Relaxed point defects in Sc7Au6AgO14 (P63/m)

Each is one defect in a periodic cell, named by the atoms that it adds and removes. Nearby atoms may have rearranged, and its site needn't be the most stable one. Unless it was free, the lattice is the bulk crystal's, which may come from another functional.

One O vacancy (Ag2Au12O27Sc14, charge +2), loosely relaxed in r2SCAN:
55
Lattice="-4.2718 -7.399 0 -8.5436 0 0 0 0 -12.2221" pbc="T T T"
Sc -7.388 -6.387 -12.076
Sc -10.374 -5.201 -12.084
Sc -7.854 -3.215 -12.073
Sc -8.542 0 -11.999
O -9.259 -6.803 -11.225
O -3.748 -5.535 -11.21
O -6.564 -4.623 -11.225
O -9.802 -3.379 -11.221
O -7.188 -1.379 -11.213
O -1.868 -0.478 -11.212
Au -9.191 -6.814 -9.184
Au -3.697 -5.53 -9.168
Au -6.594 -4.557 -9.177
Au -9.845 -3.448 -9.181
Ag -4.232 -2.454 -9.223
Au -7.211 -1.423 -9.168
Au -1.892 -0.427 -9.164
O -9.157 -6.746 -7.159
O -9.807 -3.498 -7.158
O -3.672 -5.605 -7.145
O -6.668 -4.557 -7.148
O -7.294 -1.413 -7.145
O -1.846 -0.371 -7.137
O -4.271 -2.465 -7.006
Sc -8.543 -0.001 -6.16
Sc -7.327 -6.32 -6.141
Sc -10.351 -5.292 -6.139
Sc -7.947 -3.189 -6.143
Sc -2.464 -2.112 -6.055
Sc -4.868 -4.206 -6.049
Sc -5.48 -1.081 -6.05
O -8.546 -4.935 -5.169
O -11.002 -7.032 -5.106
O -5.495 -6.013 -5.103
O -3.004 -3.91 -5.051
O -6.153 -2.837 -5.051
O -9.13 -1.76 -5.104
O -3.651 -0.649 -5.051
Au -11.047 -6.955 -3.078
Au -5.547 -6.088 -3.076
Au -9.043 -1.765 -3.076
Ag -8.547 -4.935 -3.015
Au -3.014 -3.857 -3.027
Au -6.099 -2.843 -3.025
Au -3.675 -0.678 -3.029
O -11.128 -6.863 -1.026
O -5.578 -6.205 -1.028
O -3.063 -3.826 -0.967
O -6.049 -2.831 -0.96
O -8.924 -1.738 -1.027
O -3.692 -0.738 -0.968
O -8.543 -4.934 -0.839
Sc -4.939 -4.449 -0.358
Sc -2.22 -2.055 -0.352
Sc -5.648 -0.895 -0.363

One O vacancy (Ag2Au12O27Sc14, charge +1, atomic moments summing to 0.5 μB), loosely relaxed in r2SCAN:
55
Lattice="-4.2718 -7.399 0 -8.5436 0 0 0 0 -12.2221" pbc="T T T"
Sc -12.812 -7.398 -12.107
Sc -7.366 -6.355 -12.137
Sc -10.362 -5.235 -12.124
Sc -7.893 -3.203 -12.133
O -9.208 -6.744 -11.206
O -3.7 -5.603 -11.204
O -6.638 -4.608 -11.207
O -9.77 -3.445 -11.201
O -7.269 -1.389 -11.212
O -1.837 -0.399 -11.212
Ag -4.257 -2.463 -9.481
Au -9.174 -6.778 -9.164
Au -3.683 -5.576 -9.158
Au -6.642 -4.565 -9.164
Au -9.819 -3.48 -9.161
Au -7.259 -1.422 -9.165
Au -1.868 -0.396 -9.164
O -9.148 -6.722 -7.138
O -3.658 -5.623 -7.129
O -6.686 -4.562 -7.134
O -9.788 -3.513 -7.136
O -4.267 -2.465 -7.113
O -7.312 -1.413 -7.134
O -1.836 -0.356 -7.131
Sc -7.321 -6.324 -6.117
Sc -10.354 -5.292 -6.112
Sc -4.861 -4.193 -6.117
Sc -7.942 -3.183 -6.116
Sc -2.475 -2.116 -6.121
Sc -5.468 -1.09 -6.121
Sc -8.541 0 -6.127
O -8.54 -4.934 -5.15
O -10.983 -7.052 -5.103
O -5.486 -5.991 -5.101
O -3.025 -3.891 -5.067
O -6.123 -2.828 -5.07
O -9.151 -1.763 -5.102
O -3.654 -0.678 -5.07
Au -11.005 -7.009 -3.07
Au -5.525 -6.029 -3.069
Au -9.115 -1.776 -3.069
Ag -8.548 -4.934 -3.027
Au -3.038 -3.863 -3.032
Au -6.096 -2.83 -3.033
Au -3.671 -0.7 -3.035
O -11.039 -6.961 -1.015
O -5.531 -6.073 -1.016
O -3.061 -3.84 -0.965
O -6.061 -2.822 -0.965
O -9.057 -1.758 -1.016
O -3.679 -0.733 -0.969
O -8.544 -4.931 -0.893
Sc -4.909 -4.346 -0.164
Sc -2.319 -2.079 -0.162
Sc -5.579 -0.966 -0.172

One Ag vacancy (AgAu12O28Sc14, charge -1), loosely relaxed in r2SCAN:
55
Lattice="-4.2718 -7.399 0 -8.5436 0 0 0 0 -12.2221" pbc="T T T"
Sc -7.316 -6.327 -12.208
Sc -10.36 -5.301 -12.205
Sc -4.86 -4.186 -12.185
Sc -7.949 -3.179 -12.204
Sc -2.487 -2.119 -12.186
Sc -5.464 -1.099 -12.181
O -4.27 -2.468 -11.288
O -9.15 -6.718 -11.196
O -3.662 -5.645 -11.207
O -6.696 -4.57 -11.2
O -9.784 -3.519 -11.197
O -7.332 -1.402 -11.207
O -1.819 -0.348 -11.211
Au -9.166 -6.724 -9.167
Au -3.645 -5.643 -9.166
Au -6.697 -4.58 -9.167
Au -9.785 -3.531 -9.167
Au -7.331 -1.397 -9.167
Au -1.822 -0.34 -9.167
O -9.154 -6.717 -7.137
O -3.664 -5.644 -7.125
O -6.698 -4.569 -7.133
O -9.785 -3.518 -7.136
O -4.272 -2.467 -7.052
O -7.334 -1.402 -7.126
O -1.821 -0.348 -7.122
Sc -2.492 -2.12 -6.152
Sc -5.464 -1.102 -6.153
Sc -7.319 -6.326 -6.127
Sc -10.361 -5.299 -6.127
Sc -4.86 -4.181 -6.15
Sc -7.95 -3.179 -6.129
Sc -8.543 -0.002 -6.087
O -8.545 -4.936 -5.169
O -10.975 -7.054 -5.101
O -5.492 -5.981 -5.099
O -3.021 -3.905 -5.091
O -6.143 -2.831 -5.093
O -9.164 -1.773 -5.099
O -3.654 -0.666 -5.092
Au -10.97 -7.045 -3.056
Au -5.503 -5.988 -3.057
Ag -8.544 -4.938 -3.055
Au -3.016 -3.901 -3.055
Au -6.15 -2.833 -3.055
Au -9.16 -1.781 -3.057
Au -3.655 -0.657 -3.056
O -10.975 -7.053 -1.013
O -5.492 -5.984 -1.016
O -3.02 -3.905 -1.019
O -6.142 -2.832 -1.017
O -9.16 -1.773 -1.014
O -3.653 -0.667 -1.021
O -8.544 -4.936 -0.941
Sc -8.542 -0.001 -0.024

One Sc vacancy (Ag2Au12O28Sc13, charge -3), relaxed in r2SCAN:
55
Lattice="-4.2718 -7.399 0 -8.5436 0 0 0 0 -12.2221" pbc="T T T"
Sc -2.409 -2.063 -12.219
Sc -5.55 -1.057 -12.217
O -4.27 -2.466 -11.315
O -9.178 -6.712 -11.176
O -6.682 -4.598 -11.18
O -9.763 -3.494 -11.177
O -3.575 -5.405 -11.116
O -7.164 -1.598 -11.115
O -2.061 -0.394 -11.121
Au -9.173 -6.724 -9.167
Au -6.68 -4.583 -9.17
Au -9.774 -3.51 -9.168
Ag -4.274 -2.464 -9.218
Au -3.645 -5.552 -9.145
Au -7.259 -1.464 -9.146
Au -1.909 -0.378 -9.15
O -9.157 -6.717 -7.116
O -3.666 -5.638 -7.097
O -6.69 -4.57 -7.118
O -9.781 -3.514 -7.119
O -4.271 -2.464 -7.069
O -7.321 -1.401 -7.098
O -1.823 -0.356 -7.1
Sc -7.323 -6.328 -6.129
Sc -10.36 -5.291 -6.12
Sc -4.87 -4.219 -6.104
Sc -7.943 -3.181 -6.127
Sc -2.453 -2.109 -6.111
Sc -5.489 -1.072 -6.102
Sc -8.542 0 -6.114
O -8.541 -4.936 -5.162
O -10.989 -7.045 -5.13
O -5.492 -5.998 -5.132
O -3.032 -3.886 -5.112
O -6.122 -2.83 -5.113
O -9.147 -1.763 -5.132
O -3.654 -0.684 -5.115
Au -10.902 -7.022 -3.08
Au -5.552 -5.938 -3.084
Au -3.037 -3.894 -3.063
Au -6.135 -2.817 -3.061
Au -9.168 -1.849 -3.084
Au -3.639 -0.679 -3.065
Ag -8.536 -4.938 -3.013
O -10.749 -7.008 -1.11
O -5.647 -5.804 -1.116
O -3.048 -3.908 -1.055
O -6.129 -2.804 -1.052
O -9.236 -1.997 -1.115
O -3.633 -0.69 -1.056
O -8.541 -4.936 -0.915
Sc -7.261 -6.346 -0.013
Sc -10.402 -5.339 -0.012
Sc -4.851 -4.281 -0.002
Sc -7.96 -3.121 -0.007

One Sc vacancy (Ag2Au12O28Sc13, charge -2, atomic moments summing to 0.9 μB), relaxed in r2SCAN:
55
Lattice="-4.2718 -7.399 0 -8.5436 0 0 0 0 -12.2221" pbc="T T T"
Sc -4.848 -4.279 -12.217
Sc -2.412 -2.064 -12.22
Sc -5.545 -1.057 -12.213
O -4.268 -2.469 -11.311
O -9.178 -6.712 -11.173
O -6.676 -4.602 -11.174
O -9.762 -3.491 -11.173
O -3.572 -5.413 -11.114
O -7.157 -1.611 -11.109
O -2.063 -0.391 -11.116
Au -9.184 -6.728 -9.168
Au -6.663 -4.583 -9.172
Au -9.776 -3.495 -9.17
Ag -4.273 -2.469 -9.217
Au -1.943 -0.374 -9.152
Au -3.629 -5.543 -9.148
Au -7.255 -1.487 -9.147
O -9.157 -6.715 -7.121
O -3.663 -5.639 -7.103
O -6.69 -4.57 -7.125
O -9.779 -3.511 -7.124
O -4.271 -2.466 -7.073
O -7.323 -1.404 -7.103
O -1.827 -0.352 -7.107
Sc -7.325 -6.328 -6.121
Sc -10.359 -5.291 -6.121
Sc -4.868 -4.219 -6.109
Sc -7.944 -3.181 -6.123
Sc -2.454 -2.109 -6.111
Sc -5.488 -1.072 -6.11
Sc -8.542 0 -6.114
O -8.541 -4.934 -5.158
O -10.984 -7.048 -5.123
O -5.49 -5.996 -5.127
O -3.033 -3.889 -5.107
O -6.122 -2.83 -5.107
O -9.15 -1.761 -5.128
O -3.655 -0.685 -5.11
Au -10.868 -7.028 -3.078
Au -5.558 -5.917 -3.083
Au -3.036 -3.907 -3.061
Au -6.149 -2.82 -3.06
Au -9.182 -1.858 -3.082
Au -3.629 -0.676 -3.064
Ag -8.538 -4.933 -3.013
O -10.749 -7.01 -1.114
O -5.654 -5.791 -1.121
O -3.048 -3.91 -1.058
O -6.135 -2.799 -1.057
O -9.239 -1.987 -1.116
O -3.633 -0.689 -1.058
O -8.543 -4.933 -0.918
Sc -7.267 -6.345 -0.017
Sc -10.399 -5.337 -0.011
Sc -7.963 -3.122 -0.013

One Au vacancy (Ag2Au11O28Sc14, charge -1), loosely relaxed in r2SCAN:
55
Lattice="-4.2718 -7.399 0 -8.5436 0 0 0 0 -12.2221" pbc="T T T"
Sc -7.32 -6.345 -12.213
Sc -2.411 -2.156 -12.176
Sc -10.335 -5.237 -12.143
Sc -7.99 -3.195 -12.141
O -4.28 -2.465 -11.275
O -9.144 -6.734 -11.197
O -3.671 -5.629 -11.203
O -6.683 -4.585 -11.196
O -9.777 -3.508 -11.232
O -7.299 -1.391 -11.208
O -1.813 -0.357 -11.201
Au -9.137 -6.735 -9.168
Au -3.667 -5.629 -9.167
Au -6.685 -4.591 -9.169
Ag -4.375 -2.421 -9.17
Au -7.303 -1.389 -9.168
Au -1.837 -0.37 -9.167
O -9.149 -6.735 -7.139
O -3.676 -5.63 -7.131
O -6.687 -4.585 -7.141
O -9.781 -3.511 -7.102
O -4.284 -2.466 -7.063
O -7.305 -1.392 -7.129
O -1.816 -0.357 -7.135
Sc -10.34 -5.24 -6.191
Sc -7.993 -3.196 -6.192
Sc -2.416 -2.155 -6.164
Sc -12.797 -7.396 -6.104
Sc -7.324 -6.345 -6.124
Sc -4.882 -4.209 -6.089
Sc -5.484 -1.075 -6.06
O -8.526 -4.956 -5.17
O -10.976 -7.026 -5.101
O -5.495 -5.998 -5.099
O -3.051 -3.899 -5.091
O -6.144 -2.836 -5.094
O -9.138 -1.747 -5.098
O -3.639 -0.694 -5.093
Au -10.968 -7.026 -3.056
Au -5.501 -5.999 -3.057
Ag -8.537 -4.947 -3.057
Au -3.042 -3.895 -3.058
Au -6.143 -2.836 -3.056
Au -9.137 -1.759 -3.056
Au -3.641 -0.678 -3.058
O -10.974 -7.024 -1.011
O -5.491 -5.998 -1.016
O -3.048 -3.899 -1.025
O -6.142 -2.835 -1.018
O -9.133 -1.746 -1.015
O -3.635 -0.693 -1.024
O -8.523 -4.955 -0.944
Sc -5.477 -1.073 -0.057
Sc -12.795 -7.393 -0.007
Sc -4.877 -4.21 -0.024

One interstitial O atom (Ag2Au12O29Sc14, charge -2), loosely relaxed in r2SCAN:
57
Lattice="-4.2718 -7.399 0 -8.5436 0 0 0 0 -12.2221" pbc="T T T"
Sc -7.421 -6.22 -11.905
Sc -10.221 -5.251 -11.896
Sc -7.982 -3.312 -11.892
O -4.271 -2.465 -11.499
O -9.291 -7.112 -11.165
O -3.626 -5.634 -11.217
O -6.269 -4.509 -11.173
O -10.053 -3.183 -11.165
O -7.336 -1.426 -11.214
O -1.839 -0.322 -11.215
O -8.539 -4.926 -10.707
Ag -4.259 -2.466 -9.33
Au -9.215 -6.948 -9.151
Au -3.625 -5.634 -9.185
Au -6.452 -4.528 -9.154
Au -7.346 -1.417 -9.185
Au -1.849 -0.32 -9.185
Au -9.953 -3.341 -9.149
O -9.153 -6.708 -7.123
O -3.652 -5.65 -7.121
O -6.701 -4.569 -7.121
O -9.778 -3.522 -7.122
O -4.273 -2.467 -7.103
O -7.343 -1.407 -7.125
O -1.824 -0.337 -7.125
Sc -2.459 -2.114 -6.156
Sc -5.484 -1.076 -6.151
Sc -7.326 -6.325 -6.124
Sc -10.359 -5.292 -6.117
Sc -4.873 -4.213 -6.146
Sc -7.947 -3.182 -6.121
Sc 0 -0.001 -6.093
O -10.978 -7.055 -5.108
O -5.493 -5.984 -5.109
O -8.543 -4.934 -5.15
O -3.042 -3.884 -5.125
O -6.116 -2.822 -5.126
O -9.164 -1.77 -5.108
O -3.657 -0.693 -5.128
Au -5.52 -6.01 -3.054
Au -2.957 -3.909 -3.088
Au -6.185 -2.857 -3.087
Au -9.125 -1.774 -3.051
Au -3.667 -0.595 -3.092
Au -10.994 -7.009 -3.05
Ag -8.542 -4.927 -3.008
O -2.875 -3.93 -1.082
O -6.235 -2.933 -1.078
O -3.694 -0.526 -1.086
O -11.016 -6.984 -1.027
O -5.528 -6.05 -1.033
O -9.081 -1.767 -1.028
O -8.539 -4.929 -0.936
Sc -4.785 -4.231 -0.246
Sc -2.48 -2.024 -0.237
Sc -5.542 -1.132 -0.239
Sc -4.27 -7.397 -0.006

One interstitial O atom (Ag2Au12O29Sc14, charge -1, atomic moments summing to 1 μB), loosely relaxed in r2SCAN:
57
Lattice="-4.2718 -7.399 0 -8.5436 0 0 0 0 -12.2221" pbc="T T T"
Sc -7.407 -6.23 -11.917
Sc -10.23 -5.251 -11.896
Sc -7.967 -3.292 -11.91
O -4.267 -2.464 -11.476
O -9.283 -7.081 -11.168
O -3.628 -5.629 -11.205
O -6.259 -4.525 -11.188
O -10.035 -3.204 -11.173
O -7.326 -1.419 -11.204
O -1.836 -0.333 -11.203
O -8.495 -4.896 -10.634
Ag -4.265 -2.467 -9.315
Au -9.24 -6.941 -9.159
Au -3.646 -5.61 -9.18
Au -6.445 -4.568 -9.197
Au -9.953 -3.326 -9.165
Au -7.337 -1.425 -9.182
Au -1.865 -0.342 -9.178
O -6.699 -4.577 -7.163
O -9.163 -6.713 -7.136
O -3.661 -5.646 -7.131
O -9.787 -3.516 -7.141
O -4.28 -2.47 -7.114
O -7.348 -1.407 -7.135
O -1.831 -0.341 -7.131
Sc -7.332 -6.327 -6.122
Sc -10.362 -5.292 -6.116
Sc -4.879 -4.213 -6.134
Sc -7.952 -3.187 -6.129
Sc -2.466 -2.117 -6.142
Sc -5.489 -1.076 -6.14
Sc -0.004 -0.003 -6.082
O -8.545 -4.931 -5.154
O -10.983 -7.052 -5.108
O -5.503 -5.983 -5.111
O -3.045 -3.887 -5.124
O -6.128 -2.829 -5.131
O -9.165 -1.773 -5.11
O -3.664 -0.69 -5.127
Au -5.526 -6.014 -3.055
Au -2.949 -3.916 -3.088
Au -6.189 -2.86 -3.089
Au -9.121 -1.78 -3.051
Au -3.67 -0.594 -3.09
Au -10.992 -7.007 -3.048
Ag -8.542 -4.93 -2.995
O -2.867 -3.928 -1.079
O -6.227 -2.925 -1.075
O -3.688 -0.527 -1.081
O -11.01 -6.973 -1.021
O -5.531 -6.049 -1.031
O -9.077 -1.769 -1.024
O -8.541 -4.928 -0.901
Sc -4.77 -4.227 -0.264
Sc -2.477 -2.023 -0.235
Sc -5.537 -1.124 -0.238
Sc -12.81 -7.395 -0.022

One interstitial Ag atom (Ag3Au12O28Sc14, charge +1), loosely relaxed in r2SCAN:
57
Lattice="-4.2718 -7.399 0 -8.5436 0 0 0 0 -12.2221" pbc="T T T"
O -4.261 -2.469 -11.287
O -9.148 -6.669 -11.21
O -3.653 -5.719 -11.216
O -6.649 -4.578 -11.229
O -9.731 -3.516 -11.213
O -7.339 -1.432 -11.213
O -1.835 -0.386 -11.229
Ag -3.561 -3.567 -9.487
Au -9.171 -6.345 -9.191
Au -3.658 -6.069 -9.163
Au -6.591 -4.569 -9.198
Au -9.504 -3.502 -9.178
Au -7.476 -1.471 -9.176
Au -1.881 -0.412 -9.189
Ag -4.822 -1.476 -8.964
O -9.141 -6.691 -7.16
O -6.642 -4.584 -7.165
O -9.717 -3.527 -7.155
O -1.813 -0.391 -7.151
O -3.638 -5.728 -7.136
O -4.243 -2.497 -7.078
O -7.311 -1.433 -7.136
Sc -7.293 -6.344 -6.159
Sc -10.33 -5.315 -6.117
Sc -4.838 -4.252 -6.125
Sc -7.906 -3.211 -6.114
Sc -2.432 -2.137 -6.116
Sc -8.527 -0.039 -6.08
Sc -5.46 -1.095 -6.04
O -8.508 -4.963 -5.186
O -10.956 -7.071 -5.099
O -5.479 -6.015 -5.119
O -3.002 -3.921 -5.12
O -6.085 -2.858 -5.104
O -9.134 -1.808 -5.109
O -3.625 -0.69 -5.112
Au -10.954 -7.066 -3.06
Au -5.488 -6.017 -3.082
Ag -8.506 -4.966 -3.085
Au -3.001 -3.917 -3.081
Au -6.099 -2.844 -3.069
Au -9.14 -1.801 -3.078
Au -3.643 -0.679 -3.072
O -10.967 -7.073 -1.021
O -5.488 -6.014 -1.04
O -8.523 -4.95 -0.979
O -3.016 -3.913 -1.036
O -6.099 -2.824 -1.033
O -9.142 -1.791 -1.043
O -3.662 -0.682 -1.032
Sc -4.866 -4.238 -0.079
Sc -2.445 -2.114 -0.074
Sc -7.309 -6.338 -0.006
Sc -10.342 -5.306 -0.045
Sc -7.922 -3.201 -0.039
Sc -5.476 -1.078 -0.004
Sc -8.539 -0.027 -0.05

One interstitial Sc atom (Ag2Au12O28Sc15, charge +3), loosely relaxed in r2SCAN:
57
Lattice="-4.2718 -7.399 0 -8.5436 0 0 0 0 -12.2221" pbc="T T T"
Sc -4.304 -7.379 -12.171
Sc -7.961 -3.144 -12.164
Sc -5.539 -1.024 -12.215
Sc -7.353 -6.296 -12.114
O -6.609 -4.517 -11.253
O -4.21 -2.51 -11.32
O -1.9 -0.428 -11.254
O -9.252 -6.611 -11.239
O -3.664 -5.456 -11.199
O -9.935 -3.518 -11.2
O -7.349 -1.371 -11.156
Sc -3.161 -3.726 -10.172
Au -9.24 -6.506 -9.21
Au -6.572 -4.553 -9.215
Au -1.899 -0.459 -9.21
Au -3.786 -5.991 -9.111
Au -9.343 -3.533 -9.121
Ag -4.657 -1.787 -9.096
Au -7.393 -1.411 -9.124
O -9.145 -6.745 -7.202
O -6.642 -4.599 -7.195
O -1.78 -0.424 -7.185
O -3.642 -5.756 -7.12
O -9.678 -3.563 -7.137
O -4.219 -2.534 -7.142
O -7.299 -1.457 -7.113
Sc -7.282 -6.379 -6.2
Sc -10.306 -5.353 -6.107
Sc -4.834 -4.276 -6.134
Sc -7.884 -3.241 -6.057
Sc -2.415 -2.16 -6.138
Sc -5.439 -1.124 -6.095
Sc -8.515 -0.07 -6.03
O -8.486 -5.016 -5.189
O -2.991 -3.942 -5.163
O -10.928 -7.103 -5.099
O -5.489 -6.034 -5.124
O -6.046 -2.878 -5.104
O -9.136 -1.838 -5.088
O -3.609 -0.721 -5.14
Au -3.007 -3.905 -3.15
Au -10.979 -7.08 -3.07
Au -5.517 -6.045 -3.091
Ag -8.436 -4.959 -3.088
Au -6.131 -2.807 -3.082
Au -9.118 -1.786 -3.064
Au -3.683 -0.645 -3.109
O -3.054 -3.86 -1.119
O -3.767 -0.568 -1.059
O -11.056 -7.078 -1.02
O -5.546 -6.069 -1.035
O -8.484 -4.87 -0.964
O -6.211 -2.727 -1.039
O -9.088 -1.72 -1.019
Sc -4.989 -4.217 -0.404
Sc -2.467 -1.981 -0.412
Sc -10.329 -5.306 -0.313

One interstitial Sc atom (Ag2Au12O28Sc15, charge +2, atomic moments summing to 0.8 μB), loosely relaxed in r2SCAN:
57
Lattice="-4.2718 -7.399 0 -8.5436 0 0 0 0 -12.2221" pbc="T T T"
Sc -4.258 -7.366 -12.16
Sc -5.488 -1.027 -12.175
Sc -7.315 -6.308 -12.134
Sc -7.954 -3.158 -12.056
O -9.993 -3.469 -11.492
O -9.223 -6.584 -11.257
O -4.121 -2.511 -11.285
O -1.86 -0.44 -11.271
O -3.564 -5.413 -11.183
O -6.545 -4.563 -11.235
O -7.31 -1.346 -11.143
Sc -2.869 -3.643 -10.169
Au -9.262 -6.524 -9.219
Au -6.447 -4.635 -9.204
Au -1.891 -0.508 -9.223
Au -3.759 -5.886 -9.126
Ag -4.648 -1.83 -9.116
Au -7.382 -1.36 -9.117
Au -8.964 -3.677 -9.046
O -9.207 -6.753 -7.198
O -6.676 -4.621 -7.183
O -1.842 -0.436 -7.19
O -3.714 -5.755 -7.125
O -9.842 -3.556 -7.058
O -4.304 -2.521 -7.109
O -7.357 -1.449 -7.104
Sc -7.345 -6.389 -6.203
Sc -10.375 -5.342 -6.124
Sc -4.912 -4.27 -6.116
Sc -7.986 -3.243 -6.096
Sc -2.486 -2.169 -6.121
Sc -5.513 -1.127 -6.082
Sc -8.58 -0.067 -6.04
O -8.538 -5.02 -5.198
O -3.085 -3.956 -5.168
O -11.001 -7.098 -5.094
O -5.551 -6.047 -5.115
O -6.146 -2.881 -5.083
O -9.188 -1.826 -5.078
O -3.68 -0.707 -5.128
Au -3.082 -3.92 -3.183
Au -10.99 -7.089 -3.065
Au -5.517 -6.046 -3.08
Ag -8.403 -4.937 -3.098
Au -9.1 -1.769 -3.058
Au -3.709 -0.63 -3.104
Au -6.156 -2.809 -3.044
O -3.096 -3.876 -1.188
O -3.757 -0.564 -1.063
O -11.019 -7.095 -1.02
O -5.49 -6.053 -1.024
O -8.414 -4.866 -0.976
O -6.179 -2.732 -0.987
O -9.01 -1.692 -1.025
Sc -2.412 -2.009 -0.498
Sc -10.294 -5.283 -0.385
Sc -4.943 -4.202 -0.317

One interstitial Au atom (Ag2Au13O28Sc14, charge +1), loosely relaxed in r2SCAN:
57
Lattice="-4.2718 -7.399 0 -8.5436 0 0 0 0 -12.2221" pbc="T T T"
O -4.257 -2.417 -11.306
O -9.139 -6.67 -11.214
O -3.597 -5.824 -11.202
O -6.662 -4.597 -11.241
O -9.74 -3.518 -11.23
O -7.304 -1.459 -11.213
O -1.811 -0.392 -11.227
Au -3.93 -3.69 -9.645
Au -9.177 -6.258 -9.201
Au -6.668 -4.576 -9.21
Au -9.693 -3.447 -9.194
Au -7.355 -1.491 -9.175
Au -1.817 -0.393 -9.183
Au -3.557 -6.139 -9.137
Ag -4.541 -1.36 -8.867
O -9.149 -6.666 -7.163
O -6.654 -4.58 -7.179
O -9.772 -3.504 -7.163
O -3.629 -5.736 -7.135
O -7.288 -1.418 -7.14
O -1.804 -0.383 -7.142
O -4.254 -2.472 -7.005
Sc -7.299 -6.331 -6.163
Sc -7.92 -3.202 -6.169
Sc -10.334 -5.296 -6.105
Sc -4.846 -4.241 -6.137
Sc -2.439 -2.129 -6.078
Sc -8.531 -0.035 -6.066
Sc -5.47 -1.092 -6.005
O -8.509 -4.938 -5.197
O -10.964 -7.053 -5.095
O -5.481 -6.003 -5.121
O -3.017 -3.921 -5.102
O -6.117 -2.866 -5.105
O -9.122 -1.81 -5.112
O -3.626 -0.656 -5.101
Au -10.951 -7.065 -3.065
Au -5.487 -6.014 -3.082
Ag -8.498 -4.951 -3.093
Au -3.016 -3.918 -3.067
Au -6.107 -2.86 -3.073
Au -9.133 -1.814 -3.082
Au -3.636 -0.665 -3.068
O -10.963 -7.079 -1.036
O -5.471 -6.025 -1.037
O -8.517 -4.962 -0.987
O -3.026 -3.922 -1.023
O -6.084 -2.848 -1.035
O -9.13 -1.815 -1.05
O -3.646 -0.691 -1.035
Sc -4.867 -4.261 -0.088
Sc -2.425 -2.123 -0.071
Sc -8.528 -0.059 -0.056
Sc -7.306 -6.353 -0.008
Sc -10.333 -5.315 -0.049
Sc -7.917 -3.218 -0.032
Sc -5.479 -1.069 -0.033

O in place of one Ag atom (AgAu12O29Sc14, charge +1), relaxed in r2SCAN:
56
Lattice="-4.2718 -7.399 0 -8.5436 0 0 0 0 -12.2221" pbc="T T T"
Sc -7.324 -6.329 -12.217
Sc -4.877 -4.197 -12.19
Sc -7.964 -3.195 -12.22
Sc -2.51 -2.139 -12.175
Sc -5.469 -1.121 -12.162
O -4.289 -2.499 -11.291
O -9.203 -6.667 -11.17
O -3.651 -5.671 -11.198
O -6.703 -4.587 -11.183
O -9.796 -3.556 -11.184
O -7.377 -1.414 -11.183
O -1.767 -0.358 -11.174
Au -9.274 -6.57 -9.169
Au -3.575 -5.683 -9.162
Au -6.656 -4.57 -9.165
Au -9.782 -3.654 -9.167
Au -7.547 -1.38 -9.166
O -3.677 -0.64 -9.169
Au -1.673 -0.378 -9.166
O -9.208 -6.662 -7.167
O -9.798 -3.556 -7.15
O -1.765 -0.354 -7.158
O -3.655 -5.669 -7.128
O -6.704 -4.584 -7.148
O -7.381 -1.409 -7.149
O -4.293 -2.502 -7.042
Sc -2.509 -2.138 -6.16
Sc -5.468 -1.121 -6.176
Sc -7.326 -6.33 -6.118
Sc -4.876 -4.198 -6.136
Sc -7.964 -3.194 -6.116
Sc -10.382 -5.295 -6.048
Sc -8.534 -0.016 -6.012
O -8.536 -4.953 -5.161
O -10.956 -7.084 -5.09
O -5.514 -6.001 -5.091
O -3.045 -3.895 -5.082
O -6.162 -2.826 -5.097
O -9.191 -1.796 -5.097
O -3.666 -0.671 -5.117
Au -10.962 -7.077 -3.056
Au -5.527 -5.997 -3.053
Ag -8.515 -4.936 -3.056
Au -3.035 -3.893 -3.055
Au -6.172 -2.83 -3.056
Au -9.186 -1.8 -3.054
Au -3.662 -0.662 -3.057
O -10.964 -7.082 -1.02
O -5.507 -5.993 -1.015
O -8.538 -4.955 -0.95
O -3.049 -3.898 -1.027
O -6.164 -2.825 -1.014
O -9.192 -1.796 -1.012
O -3.664 -0.669 -0.999
Sc -10.383 -5.298 -0.062
Sc -8.536 -0.015 -0.09

O in place of one Ag atom (AgAu12O29Sc14, charge -1), loosely relaxed in r2SCAN:
56
Lattice="-4.2718 -7.399 0 -8.5436 0 0 0 0 -12.2221" pbc="T T T"
Sc -10.336 -5.316 -12.218
Sc -4.832 -4.188 -12.182
Sc -2.466 -2.128 -12.186
Sc -5.436 -1.107 -12.156
O -4.245 -2.475 -11.285
O -9.076 -6.702 -11.207
O -3.628 -5.66 -11.205
O -6.671 -4.579 -11.195
O -9.762 -3.529 -11.194
O -7.338 -1.446 -11.215
O -1.789 -0.354 -11.206
Au -8.833 -6.496 -9.164
Au -3.624 -5.631 -9.164
Au -9.802 -3.514 -9.15
Au -7.59 -1.635 -9.163
Au -1.758 -0.354 -9.155
Au -6.687 -4.625 -9.143
O -5.806 -0.686 -8.763
O -8.972 -6.541 -7.134
O -3.622 -5.664 -7.129
O -6.682 -4.578 -7.099
O -9.756 -3.541 -7.115
O -4.189 -2.538 -7.143
O -7.514 -1.529 -7.128
O -1.8 -0.33 -7.112
Sc -5.473 -1.071 -6.608
Sc -4.831 -4.172 -6.16
Sc -2.478 -2.124 -6.16
Sc -10.332 -5.305 -6.091
Sc -8.519 -0.016 -6.065
Sc -7.268 -6.336 -5.985
Sc -7.928 -3.201 -5.99
O -10.898 -7.131 -5.198
O -6.071 -2.777 -5.158
O -3.685 -0.712 -5.154
O -5.412 -5.973 -5.067
O -8.534 -4.949 -5.079
O -2.999 -3.906 -5.081
O -9.181 -1.766 -5.059
Au -10.91 -7.106 -3.121
Au -6.091 -2.796 -3.108
Au -3.666 -0.693 -3.108
Au -5.438 -5.982 -3.039
Ag -8.527 -4.958 -3.011
Au -2.995 -3.913 -3.05
Au -9.162 -1.781 -3.035
O -10.94 -7.074 -1.035
O -5.447 -5.987 -1.007
O -2.993 -3.918 -1.013
O -6.103 -2.834 -1.043
O -9.15 -1.779 -1.003
O -3.635 -0.688 -1.047
O -8.518 -4.946 -0.938
Sc -7.279 -6.344 -0.027
Sc -7.917 -3.19 -0.021
Sc -8.508 -0.014 -0.033
